Relaxed structures from a DFT study of atomic H adsorbed on Rh(211) precovered with 20.6 Si per nm²

They can include metastable forms and reference structures, such as a clean host or a free molecule. Learned potentials proposed many of the starting structures, and made any amorphous part.

A slab (Rh72Si22), relaxed in rev-vdW-DF2 with the first 36 atoms held:
94
Lattice="10.4379 0 0 -2.0876 10.227 0 0 0 25" pbc="T T F"
Rh 9.394 0.852 6
Rh 7.307 2.557 6
Rh 5.219 4.261 6
Rh 3.131 5.966 6
Rh 1.044 7.67 6
Rh -1.044 9.375 6
Rh 3.479 0 6.778
Rh 1.392 1.704 6.778
Rh -0.696 3.409 6.778
Rh 7.654 5.114 6.778
Rh 5.567 6.818 6.778
Rh 3.479 8.523 6.778
Rh 5.915 0.852 7.556
Rh 3.827 2.557 7.556
Rh 1.74 4.261 7.556
Rh -0.348 5.966 7.556
Rh 8.002 7.67 7.556
Rh 5.915 9.375 7.556
Rh 0 0 8.334
Rh 8.35 1.704 8.334
Rh 6.263 3.409 8.334
Rh 4.175 5.114 8.334
Rh 2.088 6.818 8.334
Rh 0 8.523 8.334
Rh 2.436 0.852 9.112
Rh 0.348 2.557 9.112
Rh 8.698 4.261 9.112
Rh 6.611 5.966 9.112
Rh 4.523 7.67 9.112
Rh 2.436 9.375 9.112
Rh 6.959 0 9.89
Rh 4.871 1.704 9.89
Rh 2.783 3.409 9.89
Rh 0.696 5.114 9.89
Rh -1.392 6.818 9.89
Rh 6.959 8.523 9.89
Rh 9.412 0.832 10.593
Rh 7.309 2.533 10.593
Rh 5.206 4.245 10.585
Rh 3.107 5.964 10.594
Rh 1.021 7.684 10.593
Rh -1.056 9.36 10.582
Rh 3.5 0.017 11.443
Rh 1.404 1.728 11.443
Rh 7.659 5.086 11.438
Rh 5.539 6.816 11.438
Rh -0.69 3.409 11.465
Rh 3.479 8.528 11.465
Rh 3.83 2.561 12.219
Rh -0.377 5.95 12.219
Rh 7.922 7.572 12.164
Rh 5.905 9.343 12.219
Rh 5.906 0.819 12.28
Rh 1.708 4.245 12.281
Rh 8.416 1.678 12.903
Rh 6.297 3.442 12.893
Rh 4.2 5.154 12.893
Rh 2.048 6.877 12.903
Rh -0.016 8.583 12.927
Rh -2.025 10.223 12.927
Rh 2.516 0.951 13.795
Rh 8.663 4.18 14.034
Rh 4.451 7.62 14.033
Rh 0.327 2.414 14.132
Rh 2.3 9.326 14.132
Si 8.425 8.187 14.268
Rh 6.52 5.855 14.504
Rh 7.081 0.008 14.684
Si 5.046 4.048 14.749
Rh 0.679 5.235 14.684
Si 7.248 2.375 14.758
Si 2.965 5.873 14.758
Si 9.392 0.405 14.855
Si 0.606 7.579 14.855
Rh 4.966 1.747 15.096
Rh 2.807 3.511 15.095
Rh 9.004 6.639 15.907
Rh 6.792 8.446 15.906
Si 2.714 1.199 16.156
Si -0.468 3.897 16.258
Si 7.646 4.536 16.263
Si 5.001 6.697 16.263
Si 3.908 8.845 16.257
Si 0.434 1.739 16.445
Si 1.614 9.3 16.443
Si 6.334 2.622 17.077
Si 3.388 5.028 17.077
Si 7.234 0.433 17.181
Si 1.064 5.473 17.182
Si 9.55 0.052 17.431
Si 4.007 2.779 17.401
Si 0.228 7.666 17.43
Si 6.993 6.436 17.647
Si 8.435 8.201 17.927

A slab (Rh72Si22), relaxed in rev-vdW-DF2 with the first 36 atoms held:
94
Lattice="10.4379 0 0 -2.0876 10.227 0 0 0 25" pbc="T T F"
Rh 9.394 0.852 6
Rh 7.307 2.557 6
Rh 5.219 4.261 6
Rh 3.131 5.966 6
Rh 1.044 7.67 6
Rh -1.044 9.375 6
Rh 3.479 0 6.778
Rh 1.392 1.704 6.778
Rh -0.696 3.409 6.778
Rh 7.654 5.114 6.778
Rh 5.567 6.818 6.778
Rh 3.479 8.523 6.778
Rh 5.915 0.852 7.556
Rh 3.827 2.557 7.556
Rh 1.74 4.261 7.556
Rh -0.348 5.966 7.556
Rh 8.002 7.67 7.556
Rh 5.915 9.375 7.556
Rh 0 0 8.334
Rh 8.35 1.704 8.334
Rh 6.263 3.409 8.334
Rh 4.175 5.114 8.334
Rh 2.088 6.818 8.334
Rh 0 8.523 8.334
Rh 2.436 0.852 9.112
Rh 0.348 2.557 9.112
Rh 8.698 4.261 9.112
Rh 6.611 5.966 9.112
Rh 4.523 7.67 9.112
Rh 2.436 9.375 9.112
Rh 6.959 0 9.89
Rh 4.871 1.704 9.89
Rh 2.783 3.409 9.89
Rh 0.696 5.114 9.89
Rh -1.392 6.818 9.89
Rh 6.959 8.523 9.89
Rh 9.371 0.866 10.593
Rh 7.294 2.541 10.582
Rh 5.237 4.241 10.593
Rh 3.134 5.942 10.594
Rh 1.031 7.654 10.586
Rh -1.068 9.373 10.594
Rh -0.675 3.426 11.442
Rh 7.667 5.137 11.442
Rh 3.483 8.494 11.439
Rh 1.364 10.225 11.438
Rh 1.391 1.71 11.465
Rh 5.573 6.818 11.465
Rh 5.834 0.753 12.165
Rh 3.819 2.525 12.218
Rh -0.345 5.97 12.218
Rh 5.886 9.359 12.218
Rh 1.73 4.227 12.28
Rh 7.972 7.654 12.28
Rh 10.399 0.06 12.903
Rh 8.334 1.765 12.927
Rh 6.325 3.405 12.926
Rh 4.241 5.087 12.903
Rh 2.121 6.85 12.894
Rh 0.026 8.562 12.894
Rh 8.78 4.361 13.794
Rh 2.363 0.801 14.036
Rh 4.489 7.588 14.032
Rh 0.212 2.508 14.133
Rh 6.59 5.821 14.139
Si 6.338 1.371 14.269
Rh 2.347 9.264 14.502
Rh 2.908 3.417 14.683
Rh 6.943 8.645 14.681
Si 3.074 5.784 14.759
Si 0.872 7.46 14.752
Si -1.21 9.28 14.76
Si 8.958 0.761 14.855
Si 5.219 3.813 14.856
Rh 0.792 5.158 15.096
Rh -1.367 6.919 15.093
Rh 4.705 1.627 15.908
Rh 4.831 10.049 15.908
Si 8.983 4.603 16.155
Si 5.801 7.299 16.249
Si 1.825 2.026 16.255
Si 3.478 7.946 16.262
Si 0.83 10.103 16.262
Si -0.47 2.475 16.448
Si 6.701 5.141 16.451
Si 2.164 6.035 17.078
Si -0.781 8.434 17.077
Si 3.059 3.845 17.18
Si 7.332 8.874 17.179
Si 8.582 0.841 17.434
Si 5.374 3.46 17.433
Si -0.163 6.185 17.398
Si 2.824 9.846 17.646
Si 6.352 1.384 17.929

A slab (Rh72Si22), relaxed in rev-vdW-DF2 with the first 36 atoms held:
94
Lattice="10.4379 0 0 -2.0876 10.227 0 0 0 25" pbc="T T F"
Rh 9.394 0.852 6
Rh 7.307 2.557 6
Rh 5.219 4.261 6
Rh 3.131 5.966 6
Rh 1.044 7.67 6
Rh -1.044 9.375 6
Rh 3.479 0 6.778
Rh 1.392 1.704 6.778
Rh -0.696 3.409 6.778
Rh 7.654 5.114 6.778
Rh 5.567 6.818 6.778
Rh 3.479 8.523 6.778
Rh 5.915 0.852 7.556
Rh 3.827 2.557 7.556
Rh 1.74 4.261 7.556
Rh -0.348 5.966 7.556
Rh 8.002 7.67 7.556
Rh 5.915 9.375 7.556
Rh 0 0 8.334
Rh 8.35 1.704 8.334
Rh 6.263 3.409 8.334
Rh 4.175 5.114 8.334
Rh 2.088 6.818 8.334
Rh 0 8.523 8.334
Rh 2.436 0.852 9.112
Rh 0.348 2.557 9.112
Rh 8.698 4.261 9.112
Rh 6.611 5.966 9.112
Rh 4.523 7.67 9.112
Rh 2.436 9.375 9.112
Rh 6.959 0 9.89
Rh 4.871 1.704 9.89
Rh 2.783 3.409 9.89
Rh 0.696 5.114 9.89
Rh -1.392 6.818 9.89
Rh 6.959 8.523 9.89
Rh 9.371 0.867 10.599
Rh 7.3 2.538 10.584
Rh 5.239 4.237 10.588
Rh 3.13 5.943 10.595
Rh 1.031 7.655 10.592
Rh -1.067 9.381 10.593
Rh 7.671 5.14 11.437
Rh 5.574 6.821 11.442
Rh 3.484 8.494 11.44
Rh 1.363 10.221 11.442
Rh 1.391 1.716 11.473
Rh -0.687 3.424 11.461
Rh 5.838 0.751 12.165
Rh 3.819 2.529 12.209
Rh -0.346 5.965 12.234
Rh 7.986 7.672 12.247
Rh 5.896 9.367 12.21
Rh 1.721 4.224 12.286
Rh 10.409 0.073 12.906
Rh 6.329 3.399 12.914
Rh 4.233 5.083 12.889
Rh 2.104 6.837 12.903
Rh 0.013 8.548 12.906
Rh 8.338 1.752 12.956
Rh 8.737 4.339 13.859
Rh 4.506 7.621 13.95
Rh 2.363 0.786 14.044
Rh 6.588 5.925 13.966
Si 6.314 1.367 14.277
Rh 0.216 2.493 14.282
Rh 2.446 9.339 14.432
Rh 2.925 3.401 14.649
Rh 6.948 8.669 14.678
Si 5.228 3.808 14.832
Si 3.162 5.803 14.774
Si 0.923 7.576 14.798
Si -1.217 9.299 14.792
Si 8.993 0.774 14.902
Rh 0.872 5.259 14.975
Rh -1.363 6.941 15.073
Si 7.347 4.972 15.949
Rh 4.875 10.087 15.945
Rh 4.718 1.623 15.979
Si 9.573 4.086 16.076
Si 5.897 7.068 16.089
Si 3.601 7.989 16.195
Si 0.986 9.966 16.243
Si 2.114 1.96 16.272
Si -0.168 2.005 16.74
Si 3.388 3.926 17.079
Si 2.293 6.079 17.055
Si -0.679 8.351 17.097
Si 7.401 8.619 17.132
Si -0.09 6.057 17.231
Si 5.763 3.657 17.254
Si 8.621 0.574 17.585
Si 2.947 9.868 17.721
Si 6.438 1.463 17.905

A slab (HRh72Si22), relaxed in rev-vdW-DF2 with the first 36 atoms held:
95
Lattice="10.4379 0 0 -2.0876 10.227 0 0 0 25" pbc="T T F"
Rh 9.394 0.852 6
Rh 7.307 2.557 6
Rh 5.219 4.261 6
Rh 3.131 5.966 6
Rh 1.044 7.67 6
Rh -1.044 9.375 6
Rh 3.479 0 6.778
Rh 1.392 1.704 6.778
Rh -0.696 3.409 6.778
Rh 7.654 5.114 6.778
Rh 5.567 6.818 6.778
Rh 3.479 8.523 6.778
Rh 5.915 0.852 7.556
Rh 3.827 2.557 7.556
Rh 1.74 4.261 7.556
Rh -0.348 5.966 7.556
Rh 8.002 7.67 7.556
Rh 5.915 9.375 7.556
Rh 0 0 8.334
Rh 8.35 1.704 8.334
Rh 6.263 3.409 8.334
Rh 4.175 5.114 8.334
Rh 2.088 6.818 8.334
Rh 0 8.523 8.334
Rh 2.436 0.852 9.112
Rh 0.348 2.557 9.112
Rh 8.698 4.261 9.112
Rh 6.611 5.966 9.112
Rh 4.523 7.67 9.112
Rh 2.436 9.375 9.112
Rh 6.959 0 9.89
Rh 4.871 1.704 9.89
Rh 2.783 3.409 9.89
Rh 0.696 5.114 9.89
Rh -1.392 6.818 9.89
Rh 6.959 8.523 9.89
Rh 9.392 0.84 10.633
Rh 7.297 2.55 10.63
Rh 5.216 4.258 10.586
Rh 3.127 5.955 10.63
Rh 1.032 7.666 10.633
Rh -1.053 9.364 10.593
Rh 1.379 1.715 11.432
Rh 1.404 10.216 11.432
Rh 9.739 3.397 11.472
Rh 7.662 5.107 11.451
Rh 5.559 6.824 11.451
Rh 3.468 8.517 11.472
Rh 3.798 2.521 12.075
Rh 7.955 7.612 12.12
Rh -0.367 5.942 12.247
Rh 5.896 9.352 12.247
Rh 5.9 0.818 12.268
Rh 1.709 4.24 12.268
Rh 8.363 1.697 12.992
Rh 6.25 3.461 12.952
Rh 4.229 5.111 12.952
Rh 2.078 6.829 12.992
Rh -0.014 8.573 12.963
Rh -2.035 10.223 12.963
Rh 2.534 0.972 13.753
Rh 8.663 4.171 13.962
Rh 4.442 7.617 13.962
Rh 6.68 6.051 14.091
Rh 0.273 2.393 14.207
Si 4.222 3.04 14.238
Rh 2.29 9.268 14.207
Si 8.403 8.161 14.272
Rh 7.009 0.028 14.71
Rh 0.713 5.169 14.71
Si 6.868 2.353 14.819
Si 3.019 5.495 14.819
Si 9.335 0.412 14.879
Si 0.624 7.524 14.879
Rh 4.795 1.417 15.852
Rh 2.517 3.277 15.852
Si 7.381 4.674 15.927
Si 5.191 6.463 15.927
Rh 8.97 6.588 15.913
Rh 6.748 8.402 15.912
Si 2.42 0.833 16.047
Si -0.641 3.957 16.188
Si 4.005 8.686 16.187
Si 0.325 1.825 16.549
Si 1.723 9.206 16.549
Si 7.086 0.482 17.21
Si 1.143 5.335 17.21
Si 6.499 2.824 17.288
Si 3.554 5.229 17.288
Si 9.448 0.057 17.43
Si 0.254 7.564 17.43
Si 4.173 2.98 17.628
Si 7.006 6.45 17.67
Si 8.457 8.228 17.873
H 3.746 2.458 18.966

A slab (HRh72Si22), relaxed in rev-vdW-DF2 with the first 36 atoms held:
95
Lattice="10.4379 0 0 -2.0876 10.227 0 0 0 25" pbc="T T F"
Rh 9.394 0.852 6
Rh 7.307 2.557 6
Rh 5.219 4.261 6
Rh 3.131 5.966 6
Rh 1.044 7.67 6
Rh -1.044 9.375 6
Rh 3.479 0 6.778
Rh 1.392 1.704 6.778
Rh -0.696 3.409 6.778
Rh 7.654 5.114 6.778
Rh 5.567 6.818 6.778
Rh 3.479 8.523 6.778
Rh 5.915 0.852 7.556
Rh 3.827 2.557 7.556
Rh 1.74 4.261 7.556
Rh -0.348 5.966 7.556
Rh 8.002 7.67 7.556
Rh 5.915 9.375 7.556
Rh 0 0 8.334
Rh 8.35 1.704 8.334
Rh 6.263 3.409 8.334
Rh 4.175 5.114 8.334
Rh 2.088 6.818 8.334
Rh 0 8.523 8.334
Rh 2.436 0.852 9.112
Rh 0.348 2.557 9.112
Rh 8.698 4.261 9.112
Rh 6.611 5.966 9.112
Rh 4.523 7.67 9.112
Rh 2.436 9.375 9.112
Rh 6.959 0 9.89
Rh 4.871 1.704 9.89
Rh 2.783 3.409 9.89
Rh 0.696 5.114 9.89
Rh -1.392 6.818 9.89
Rh 6.959 8.523 9.89
Rh 9.405 0.844 10.634
Rh 7.306 2.548 10.619
Rh 5.217 4.244 10.608
Rh 3.119 5.96 10.609
Rh 1.023 7.676 10.603
Rh -1.06 9.373 10.602
Rh 3.494 0.01 11.428
Rh 1.399 1.706 11.442
Rh 5.569 6.801 11.412
Rh 3.482 8.522 11.43
Rh 9.74 3.406 11.471
Rh 7.659 5.112 11.462
Rh 5.913 0.853 12.233
Rh 3.833 2.553 12.227
Rh 1.72 4.256 12.248
Rh -0.358 5.956 12.247
Rh 8.054 7.649 12.182
Rh 5.886 9.383 12.182
Rh 4.169 5.095 12.949
Rh 2.057 6.831 12.917
Rh 0.014 8.584 12.907
Rh 8.359 1.68 12.988
Rh 6.27 3.402 12.966
Rh -2.056 10.167 13.071
Rh 2.482 0.864 13.837
Rh 4.492 7.612 13.846
Rh 0.369 2.523 13.928
Rh 6.636 5.979 13.903
Rh 2.488 9.378 13.932
Rh 8.686 4.234 14.054
Si 6.887 8.473 14.1
Rh 5.012 1.803 14.868
Rh 2.779 3.52 14.938
Si 5.134 4.226 14.932
Rh 0.686 5.393 14.87
Si 3.014 5.918 14.873
Si 0.911 7.792 14.865
Rh 5.105 10.149 14.923
Si 9.459 0.769 14.978
Si 7.325 2.483 14.965
Rh -1.507 7.403 14.966
Si 3.549 0.16 15.847
Si 1.528 1.6 15.904
Si -0.48 3.478 15.894
Si 7.889 5.533 15.855
Si 3.786 8.333 15.946
Rh 6.136 7.774 16.237
Si 5.202 5.653 16.894
Si 6.431 1.758 17.021
Si 3.905 2.269 17.024
Si -0.054 7.058 17.005
Si 3.104 4.527 17.153
Si 8.323 8.2 17.221
Si 5.935 10.055 17.162
Si 1.818 8.548 17.284
Si -0.041 0.384 17.366
Si 0.743 4.875 17.356
Si 7.219 6.042 18.117
H 0.181 0.987 18.727

A slab (HRh72Si22), relaxed in rev-vdW-DF2 with the first 36 atoms held:
95
Lattice="10.4379 0 0 -2.0876 10.227 0 0 0 25" pbc="T T F"
Rh 9.394 0.852 6
Rh 7.307 2.557 6
Rh 5.219 4.261 6
Rh 3.131 5.966 6
Rh 1.044 7.67 6
Rh -1.044 9.375 6
Rh 3.479 0 6.778
Rh 1.392 1.704 6.778
Rh -0.696 3.409 6.778
Rh 7.654 5.114 6.778
Rh 5.567 6.818 6.778
Rh 3.479 8.523 6.778
Rh 5.915 0.852 7.556
Rh 3.827 2.557 7.556
Rh 1.74 4.261 7.556
Rh -0.348 5.966 7.556
Rh 8.002 7.67 7.556
Rh 5.915 9.375 7.556
Rh 0 0 8.334
Rh 8.35 1.704 8.334
Rh 6.263 3.409 8.334
Rh 4.175 5.114 8.334
Rh 2.088 6.818 8.334
Rh 0 8.523 8.334
Rh 2.436 0.852 9.112
Rh 0.348 2.557 9.112
Rh 8.698 4.261 9.112
Rh 6.611 5.966 9.112
Rh 4.523 7.67 9.112
Rh 2.436 9.375 9.112
Rh 6.959 0 9.89
Rh 4.871 1.704 9.89
Rh 2.783 3.409 9.89
Rh 0.696 5.114 9.89
Rh -1.392 6.818 9.89
Rh 6.959 8.523 9.89
Rh 9.411 0.831 10.598
Rh 7.311 2.529 10.597
Rh 5.205 4.244 10.58
Rh 3.105 5.968 10.591
Rh 1.02 7.687 10.593
Rh -1.057 9.36 10.582
Rh 3.497 0.017 11.445
Rh 1.406 1.729 11.444
Rh 7.662 5.087 11.434
Rh 5.545 6.814 11.42
Rh -0.689 3.407 11.469
Rh 3.483 8.533 11.463
Rh 3.83 2.562 12.22
Rh -0.372 5.957 12.213
Rh 7.922 7.571 12.177
Rh 5.905 9.345 12.229
Rh 5.902 0.817 12.297
Rh 1.712 4.253 12.278
Rh 8.407 1.661 12.92
Rh 6.295 3.443 12.882
Rh 4.203 5.158 12.878
Rh 2.047 6.885 12.902
Rh -0.024 8.582 12.93
Rh -2.025 10.219 12.923
Rh 2.521 0.953 13.805
Rh 8.685 4.202 13.987
Rh 4.483 7.63 13.982
Rh 0.341 2.43 14.103
Rh 2.306 9.344 14.128
Si 8.399 8.185 14.29
Rh 6.544 5.863 14.492
Si 7.257 2.435 14.742
Si 5.038 4.07 14.734
Rh 0.684 5.258 14.683
Si 2.974 5.877 14.746
Rh 7.125 0.059 14.859
Si 9.442 0.402 14.864
Si 0.598 7.601 14.866
Rh 4.985 1.789 15.131
Rh 2.797 3.519 15.092
Rh 9.01 6.646 15.937
Rh 6.811 8.454 15.993
Si 3.842 8.699 16.019
Si 2.789 1.18 16.167
Si -0.43 3.887 16.242
Si 7.693 4.548 16.239
Si 5.083 6.649 16.263
Si 0.512 1.742 16.399
Si 1.631 9.266 16.493
Si 6.389 2.67 17.096
Si 3.431 5.024 17.063
Si 7.367 0.529 17.238
Si 1.108 5.45 17.174
Si 4.054 2.782 17.414
Si 9.659 0.075 17.462
Si 0.251 7.629 17.457
Si 7.046 6.43 17.705
Si 8.479 8.201 17.988
H 4.515 9.975 18.284

A slab (HRh72Si22), relaxed in rev-vdW-DF2 with the first 36 atoms held:
95
Lattice="10.4379 0 0 -2.0876 10.227 0 0 0 25" pbc="T T F"
Rh 9.394 0.852 6
Rh 7.307 2.557 6
Rh 5.219 4.261 6
Rh 3.131 5.966 6
Rh 1.044 7.67 6
Rh -1.044 9.375 6
Rh 3.479 0 6.778
Rh 1.392 1.704 6.778
Rh -0.696 3.409 6.778
Rh 7.654 5.114 6.778
Rh 5.567 6.818 6.778
Rh 3.479 8.523 6.778
Rh 5.915 0.852 7.556
Rh 3.827 2.557 7.556
Rh 1.74 4.261 7.556
Rh -0.348 5.966 7.556
Rh 8.002 7.67 7.556
Rh 5.915 9.375 7.556
Rh 0 0 8.334
Rh 8.35 1.704 8.334
Rh 6.263 3.409 8.334
Rh 4.175 5.114 8.334
Rh 2.088 6.818 8.334
Rh 0 8.523 8.334
Rh 2.436 0.852 9.112
Rh 0.348 2.557 9.112
Rh 8.698 4.261 9.112
Rh 6.611 5.966 9.112
Rh 4.523 7.67 9.112
Rh 2.436 9.375 9.112
Rh 6.959 0 9.89
Rh 4.871 1.704 9.89
Rh 2.783 3.409 9.89
Rh 0.696 5.114 9.89
Rh -1.392 6.818 9.89
Rh 6.959 8.523 9.89
Rh 9.412 0.827 10.592
Rh 7.305 2.529 10.599
Rh 5.205 4.245 10.584
Rh 3.104 5.974 10.591
Rh 1.021 7.688 10.599
Rh -1.048 9.355 10.583
Rh 1.409 1.731 11.436
Rh -0.69 3.408 11.447
Rh 7.661 5.088 11.431
Rh 5.545 6.81 11.423
Rh 3.487 0.013 11.471
Rh 3.484 8.539 11.468
Rh 3.827 2.558 12.236
Rh 1.723 4.267 12.247
Rh -0.361 5.964 12.204
Rh 7.925 7.568 12.178
Rh 5.904 9.349 12.221
Rh 5.893 0.809 12.314
Rh 8.398 1.654 12.905
Rh 6.275 3.438 12.887
Rh 4.188 5.144 12.889
Rh 2.055 6.897 12.905
Rh -2.02 10.213 12.9
Rh -0.018 8.566 12.968
Rh 2.467 0.926 13.88
Rh 0.33 2.528 13.947
Rh 8.697 4.24 13.916
Rh 4.486 7.628 13.946
Si 8.387 8.174 14.297
Rh 2.327 9.334 14.268
Rh 6.615 5.926 14.451
Si 7.326 2.464 14.736
Rh 0.692 5.285 14.684
Si 9.459 0.371 14.831
Si 5.078 4.18 14.78
Si 2.975 5.907 14.777
Rh 7.16 0.065 14.878
Si 0.646 7.62 14.928
Rh 5.049 1.874 14.981
Rh 2.801 3.546 15.066
Si 1.068 1.567 15.949
Rh 9.044 6.667 15.962
Rh 6.818 8.445 16.038
Si 4.064 8.6 16.047
Si 3.317 0.687 16.08
Si -0.325 3.66 16.088
Si 7.823 4.548 16.189
Si 5.223 6.515 16.307
Si 1.889 8.838 16.805
Si 6.494 2.663 17.057
Si 3.502 4.939 17.087
Si 1.155 5.212 17.136
Si 7.646 0.573 17.214
Si 4.106 2.652 17.233
Si 9.992 0.211 17.282
Si 0.259 7.372 17.596
Si 7.162 6.411 17.762
Si 8.534 8.251 17.961
H 4.932 10.036 18.356

A slab (Rh72Si22), relaxed in rev-vdW-DF2 with the first 36 atoms held:
94
Lattice="10.4379 0 0 -2.0876 10.227 0 0 0 25" pbc="T T F"
Rh 9.394 0.852 6
Rh 7.307 2.557 6
Rh 5.219 4.261 6
Rh 3.131 5.966 6
Rh 1.044 7.67 6
Rh -1.044 9.375 6
Rh 3.479 0 6.778
Rh 1.392 1.704 6.778
Rh -0.696 3.409 6.778
Rh 7.654 5.114 6.778
Rh 5.567 6.818 6.778
Rh 3.479 8.523 6.778
Rh 5.915 0.852 7.556
Rh 3.827 2.557 7.556
Rh 1.74 4.261 7.556
Rh -0.348 5.966 7.556
Rh 8.002 7.67 7.556
Rh 5.915 9.375 7.556
Rh 0 0 8.334
Rh 8.35 1.704 8.334
Rh 6.263 3.409 8.334
Rh 4.175 5.114 8.334
Rh 2.088 6.818 8.334
Rh 0 8.523 8.334
Rh 2.436 0.852 9.112
Rh 0.348 2.557 9.112
Rh 8.698 4.261 9.112
Rh 6.611 5.966 9.112
Rh 4.523 7.67 9.112
Rh 2.436 9.375 9.112
Rh 6.959 0 9.89
Rh 4.871 1.704 9.89
Rh 2.783 3.409 9.89
Rh 0.696 5.114 9.89
Rh -1.392 6.818 9.89
Rh 6.959 8.523 9.89
Rh 9.404 0.847 10.625
Rh 7.309 2.544 10.626
Rh 5.218 4.243 10.612
Rh 3.12 5.961 10.605
Rh 1.021 7.678 10.6
Rh -1.057 9.37 10.598
Rh 3.494 0.012 11.426
Rh 1.398 1.708 11.445
Rh 5.569 6.8 11.416
Rh 3.485 8.524 11.429
Rh -0.696 3.407 11.478
Rh 7.656 5.109 11.468
Rh 5.916 0.85 12.241
Rh 3.833 2.554 12.228
Rh 1.721 4.259 12.246
Rh -0.359 5.961 12.242
Rh 8.052 7.642 12.185
Rh 5.889 9.382 12.18
Rh 4.167 5.101 12.948
Rh 2.061 6.837 12.905
Rh 0.013 8.591 12.91
Rh 8.37 1.68 12.993
Rh 6.268 3.402 12.974
Rh -2.061 10.172 13.021
Rh 2.47 0.872 13.837
Rh 4.487 7.616 13.854
Rh 2.466 9.382 13.932
Rh 0.361 2.527 13.951
Rh 6.634 5.986 13.961
Rh 8.673 4.218 14.061
Si 6.894 8.455 14.095
Rh 0.675 5.375 14.796
Rh 5.006 1.801 14.894
Rh 2.773 3.533 14.945
Si 5.123 4.217 14.919
Si 3.002 5.929 14.874
Si 0.914 7.778 14.872
Rh 5.11 10.161 14.86
Si 9.526 0.687 14.983
Si 7.32 2.459 14.968
Rh -1.484 7.383 14.961
Si 3.534 0.171 15.853
Si 1.531 1.632 15.923
Si -0.489 3.503 15.925
Si 7.931 5.526 15.883
Si 3.737 8.384 15.919
Rh 6.096 7.88 16.265
Si 5.251 5.701 16.841
Si 3.849 2.329 17.024
Si 6.359 1.903 17.068
Si -0.08 7.177 17.055
Si 5.803 10.181 17.134
Si 3.126 4.621 17.15
Si 8.299 8.294 17.169
Si 10.285 0.495 17.273
Si 0.764 4.993 17.261
Si 1.827 8.608 17.342
Si 7.216 6.124 18.118
